Relaxed structures from a DFT study of the Si-terminated fluorite CoSi2(111) / 8.2 H atoms per nm² / Si-terminated fluorite CoSi2(111) junction

They can include metastable forms and reference structures, such as a clean host or a free molecule. Learned potentials proposed many of the starting structures, and made any amorphous part.

One of the parted halves (19 Co, 3 H and 38 Si atoms), relaxed in r2SCAN with the first 30 atoms held:
60
Lattice="6.5102 0 0 -3.2551 9.3966 0 0 0 37" pbc="T T F"
Si 2.17 0 6.5
Si 5.425 1.879 6.5
Si 2.17 3.759 6.5
Si -1.085 5.638 6.5
Si 2.17 7.517 6.5
Co 0 0 7.267
Co 3.255 1.879 7.267
Co 0 3.759 7.267
Co 3.255 5.638 7.267
Co 0 7.517 7.267
Si 4.34 0 8.034
Si 1.085 1.879 8.034
Si 4.34 3.759 8.034
Si 1.085 5.638 8.034
Si -2.17 7.517 8.034
Si 0 0 9.569
Si 3.255 1.879 9.569
Si 0 3.759 9.569
Si 3.255 5.638 9.569
Si 0 7.517 9.569
Co 4.34 0 10.336
Co 1.085 1.879 10.336
Co 4.34 3.759 10.336
Co 1.085 5.638 10.336
Co -2.17 7.517 10.336
Si 2.17 0 11.103
Si 5.425 1.879 11.103
Si 2.17 3.759 11.103
Si -1.085 5.638 11.103
Si 2.17 7.517 11.103
Si 1.1 1.901 12.642
Si 4.34 3.751 12.617
Si 1.058 5.654 12.63
Si -2.172 7.541 12.625
Si 1.101 9.385 12.64
Co 2.179 0.024 13.393
Co 5.438 1.868 13.401
Co 2.172 3.793 13.42
Co -1.116 5.646 13.441
Co 2.178 7.499 13.443
Si 0.003 3.75 14.142
Si 0.014 0.002 14.172
Si 3.269 1.888 14.151
Si 3.232 5.643 14.155
Si -0.009 7.536 14.167
Si 2.174 0.05 15.673
Si 5.458 1.896 15.691
Si 2.168 3.804 15.693
Si -1.007 5.666 15.698
Si 2.136 7.549 15.717
Co 3.29 1.953 16.424
Co 0.015 3.76 16.389
Co -0.043 7.548 16.459
Co 3.25 9.365 16.482
Si 4.311 0.036 17.043
Si 1.192 5.674 17.021
Si 1.128 1.855 17.053
H 0.359 0.612 17.928
H 0.306 8.232 17.924
H 1.708 5.616 18.419

One of the parted halves (20 Co, 2 H and 40 Si atoms), relaxed in r2SCAN with the first 30 atoms held:
62
Lattice="6.5102 0 0 -3.2551 9.3966 0 0 0 37" pbc="T T F"
Si -0.087 1.874 24.587
Si 3.169 3.753 24.587
Si -0.087 5.632 24.587
Si 3.169 7.512 24.587
Si -0.087 9.391 24.587
Co 4.254 1.874 25.355
Co 0.999 3.753 25.355
Co 4.254 5.632 25.355
Co 0.999 7.512 25.355
Co -2.257 9.391 25.355
Si 2.084 1.874 26.122
Si -1.172 3.753 26.122
Si 2.084 5.632 26.122
Si -1.172 7.512 26.122
Si 2.084 9.391 26.122
Si 4.254 1.874 27.656
Si 0.999 3.753 27.656
Si 4.254 5.632 27.656
Si 0.999 7.512 27.656
Si -2.257 9.391 27.656
Co 2.084 1.874 28.423
Co -1.172 3.753 28.423
Co 2.084 5.632 28.423
Co -1.172 7.512 28.423
Co 2.084 9.391 28.423
Si -0.087 1.874 29.191
Si 3.169 3.753 29.191
Si -0.087 5.632 29.191
Si 3.169 7.512 29.191
Si -0.087 9.391 29.191
H 6.099 0.018 17.704
H -1.525 8.155 17.71
Si 1.028 0.042 18.605
Si 4.221 1.909 18.596
Si 1.012 3.746 18.589
Si 4.246 5.578 18.593
Si 1.01 7.466 18.618
Co -1.178 7.524 19.128
Co 2.096 9.382 19.117
Co 2.076 1.86 19.249
Co -1.165 3.744 19.233
Co 2.094 5.637 19.226
Si 3.213 0.001 20.003
Si -0.093 1.889 20.022
Si 3.164 3.746 20.018
Si -0.097 5.636 19.989
Si 3.182 7.509 20.007
Si 2.084 1.869 21.538
Si -1.176 3.752 21.53
Si 2.084 5.633 21.524
Si -1.163 7.509 21.493
Si 2.092 9.387 21.492
Co -0.094 1.862 22.297
Co 3.165 3.753 22.305
Co -0.09 5.638 22.285
Co 3.178 7.518 22.281
Co -0.072 9.377 22.281
Si 4.249 1.868 23.045
Si 0.989 3.751 23.043
Si 4.253 5.637 23.043
Si 1.011 7.506 23.042
Si -2.242 9.387 23.05

One of the parted halves (19 Co, 4 H and 38 Si atoms), relaxed in r2SCAN with the first 30 atoms held:
61
Lattice="6.5102 0 0 -3.2551 9.3966 0 0 0 37" pbc="T T F"
Si 2.17 0 6.5
Si 5.425 1.879 6.5
Si 2.17 3.759 6.5
Si -1.085 5.638 6.5
Si 2.17 7.517 6.5
Co 0 0 7.267
Co 3.255 1.879 7.267
Co 0 3.759 7.267
Co 3.255 5.638 7.267
Co 0 7.517 7.267
Si 4.34 0 8.034
Si 1.085 1.879 8.034
Si 4.34 3.759 8.034
Si 1.085 5.638 8.034
Si -2.17 7.517 8.034
Si 0 0 9.569
Si 3.255 1.879 9.569
Si 0 3.759 9.569
Si 3.255 5.638 9.569
Si 0 7.517 9.569
Co 4.34 0 10.336
Co 1.085 1.879 10.336
Co 4.34 3.759 10.336
Co 1.085 5.638 10.336
Co -2.17 7.517 10.336
Si 2.17 0 11.103
Si 5.425 1.879 11.103
Si 2.17 3.759 11.103
Si -1.085 5.638 11.103
Si 2.17 7.517 11.103
Si 1.1 1.902 12.643
Si 4.342 3.751 12.625
Si 1.072 5.635 12.63
Si -2.175 7.529 12.621
Si 1.104 9.378 12.644
Co 2.174 0.012 13.386
Co 5.432 1.866 13.404
Co 2.182 3.783 13.442
Co -1.114 5.645 13.419
Co 2.176 7.487 13.435
Si 0.007 0.003 14.147
Si 3.256 1.872 14.126
Si -0.013 3.754 14.155
Si 3.244 5.637 14.173
Si -0.006 7.534 14.16
Si 5.477 1.92 15.707
Si 2.173 3.819 15.693
Si -0.932 5.65 15.651
Si 2.149 7.517 15.703
Si -1.07 9.395 15.676
Co 3.278 1.956 16.392
Co 3.263 9.364 16.413
Co 0.103 3.792 16.466
Co 0.004 7.527 16.473
H 3.465 3.527 16.72
Si 4.327 0.072 17.014
Si 1.103 1.835 17.046
Si 1.205 5.678 17.11
H 0.423 3.15 17.907
H 0.339 8.218 17.899
H 1.874 5.694 18.443

One of the parted halves (20 Co, 1 H and 40 Si atoms), relaxed in r2SCAN with the first 30 atoms held:
61
Lattice="6.5102 0 0 -3.2551 9.3966 0 0 0 37" pbc="T T F"
Si -0.087 1.874 24.587
Si 3.169 3.753 24.587
Si -0.087 5.632 24.587
Si 3.169 7.512 24.587
Si -0.087 9.391 24.587
Co 4.254 1.874 25.355
Co 0.999 3.753 25.355
Co 4.254 5.632 25.355
Co 0.999 7.512 25.355
Co -2.257 9.391 25.355
Si 2.084 1.874 26.122
Si -1.172 3.753 26.122
Si 2.084 5.632 26.122
Si -1.172 7.512 26.122
Si 2.084 9.391 26.122
Si 4.254 1.874 27.656
Si 0.999 3.753 27.656
Si 4.254 5.632 27.656
Si 0.999 7.512 27.656
Si -2.257 9.391 27.656
Co 2.084 1.874 28.423
Co -1.172 3.753 28.423
Co 2.084 5.632 28.423
Co -1.172 7.512 28.423
Co 2.084 9.391 28.423
Si -0.087 1.874 29.191
Si 3.169 3.753 29.191
Si -0.087 5.632 29.191
Si 3.169 7.512 29.191
Si -0.087 9.391 29.191
H -0.442 3.748 17.713
Si 4.227 1.833 18.591
Si 1.044 3.746 18.582
Si 4.226 5.659 18.592
Si 1.008 7.508 18.588
Si -2.247 9.38 18.588
Co -1.163 3.747 19.131
Co 2.08 1.878 19.236
Co 2.08 5.616 19.236
Co -1.164 7.497 19.233
Co 2.09 9.393 19.233
Si -0.082 1.87 19.999
Si 3.212 3.748 20.001
Si -0.083 5.626 19.999
Si 3.166 7.51 20
Si -0.089 9.382 20
Si 2.088 1.868 21.525
Si -1.168 3.747 21.49
Si 2.088 5.625 21.525
Si -1.173 7.503 21.525
Si 2.082 9.386 21.525
Co -0.088 1.876 22.289
Co 3.183 3.746 22.292
Co -0.088 5.616 22.289
Co 3.166 7.507 22.298
Co -0.089 9.382 22.298
Si 4.256 1.865 23.04
Si 1.009 3.747 23.042
Si 4.256 5.629 23.041
Si 0.994 7.5 23.04
Si -2.261 9.391 23.04

One of the parted halves (19 Co, 5 H and 38 Si atoms), relaxed in r2SCAN with the first 30 atoms held:
62
Lattice="6.5102 0 0 -3.2551 9.3966 0 0 0 37" pbc="T T F"
Si 2.17 0 6.5
Si 5.425 1.879 6.5
Si 2.17 3.759 6.5
Si -1.085 5.638 6.5
Si 2.17 7.517 6.5
Co 0 0 7.267
Co 3.255 1.879 7.267
Co 0 3.759 7.267
Co 3.255 5.638 7.267
Co 0 7.517 7.267
Si 4.34 0 8.034
Si 1.085 1.879 8.034
Si 4.34 3.759 8.034
Si 1.085 5.638 8.034
Si -2.17 7.517 8.034
Si 0 0 9.569
Si 3.255 1.879 9.569
Si 0 3.759 9.569
Si 3.255 5.638 9.569
Si 0 7.517 9.569
Co 4.34 0 10.336
Co 1.085 1.879 10.336
Co 4.34 3.759 10.336
Co 1.085 5.638 10.336
Co -2.17 7.517 10.336
Si 2.17 0 11.103
Si 5.425 1.879 11.103
Si 2.17 3.759 11.103
Si -1.085 5.638 11.103
Si 2.17 7.517 11.103
Si 1.095 1.913 12.638
Si 4.347 3.763 12.619
Si 1.073 5.653 12.628
Si -2.186 7.545 12.627
Si 1.091 9.381 12.644
Co 2.159 0.028 13.379
Co 5.43 1.868 13.397
Co 2.185 3.788 13.447
Co -1.093 5.659 13.429
Co 2.174 7.488 13.469
Si 3.264 1.878 14.128
Si -0.006 3.742 14.112
Si 3.264 5.641 14.14
Si 6.505 0.003 14.174
Si -0.024 7.548 14.152
Si 2.122 0.111 15.644
Si 5.458 1.935 15.689
Si 2.175 3.87 15.705
Si -1.013 5.674 15.679
Si 2.048 7.598 15.74
Co 3.285 1.989 16.41
Co 0.057 3.802 16.365
Co -0.188 7.603 16.449
Co 6.458 0.012 16.494
H 3.477 3.568 16.702
H -1.577 6.826 16.763
Si 4.243 0.057 17.034
Si 1.212 5.737 17.018
Si 1.115 1.884 17.057
H 0.341 0.681 17.944
H 0.123 8.307 17.9
H 1.619 5.715 18.453

One of the parted halves (20 Co and 40 Si atoms), relaxed in r2SCAN with the first 30 atoms held:
60
Lattice="6.5102 0 0 -3.2551 9.3966 0 0 0 37" pbc="T T F"
Si -0.087 1.874 24.587
Si 3.169 3.753 24.587
Si -0.087 5.632 24.587
Si 3.169 7.512 24.587
Si -0.087 9.391 24.587
Co 4.254 1.874 25.355
Co 0.999 3.753 25.355
Co 4.254 5.632 25.355
Co 0.999 7.512 25.355
Co -2.257 9.391 25.355
Si 2.084 1.874 26.122
Si -1.172 3.753 26.122
Si 2.084 5.632 26.122
Si -1.172 7.512 26.122
Si 2.084 9.391 26.122
Si 4.254 1.874 27.656
Si 0.999 3.753 27.656
Si 4.254 5.632 27.656
Si 0.999 7.512 27.656
Si -2.257 9.391 27.656
Co 2.084 1.874 28.423
Co -1.172 3.753 28.423
Co 2.084 5.632 28.423
Co -1.172 7.512 28.423
Co 2.084 9.391 28.423
Si -0.087 1.874 29.191
Si 3.169 3.753 29.191
Si -0.087 5.632 29.191
Si 3.169 7.512 29.191
Si -0.087 9.391 29.191
Si 4.257 1.864 18.588
Si 1.002 3.744 18.587
Si 4.257 5.623 18.589
Si 1.002 7.502 18.589
Si -2.252 9.382 18.588
Co 2.086 1.866 19.238
Co -1.169 3.745 19.239
Co 2.087 5.624 19.239
Co -1.169 7.504 19.241
Co 2.087 9.383 19.239
Si -0.084 1.867 19.993
Si 3.17 3.746 19.993
Si -0.085 5.625 19.993
Si 3.171 7.505 19.993
Si -0.084 9.384 19.992
Si 2.082 1.867 21.524
Si -1.172 3.746 21.525
Si 2.082 5.625 21.525
Si -1.173 7.505 21.526
Si 2.082 9.384 21.525
Co -0.088 1.867 22.295
Co 3.167 3.746 22.294
Co -0.089 5.625 22.295
Co 3.166 7.505 22.295
Co -0.088 9.385 22.294
Si 4.252 1.868 23.038
Si 0.997 3.747 23.038
Si 4.252 5.627 23.039
Si 0.996 7.506 23.039
Si -2.258 9.385 23.038
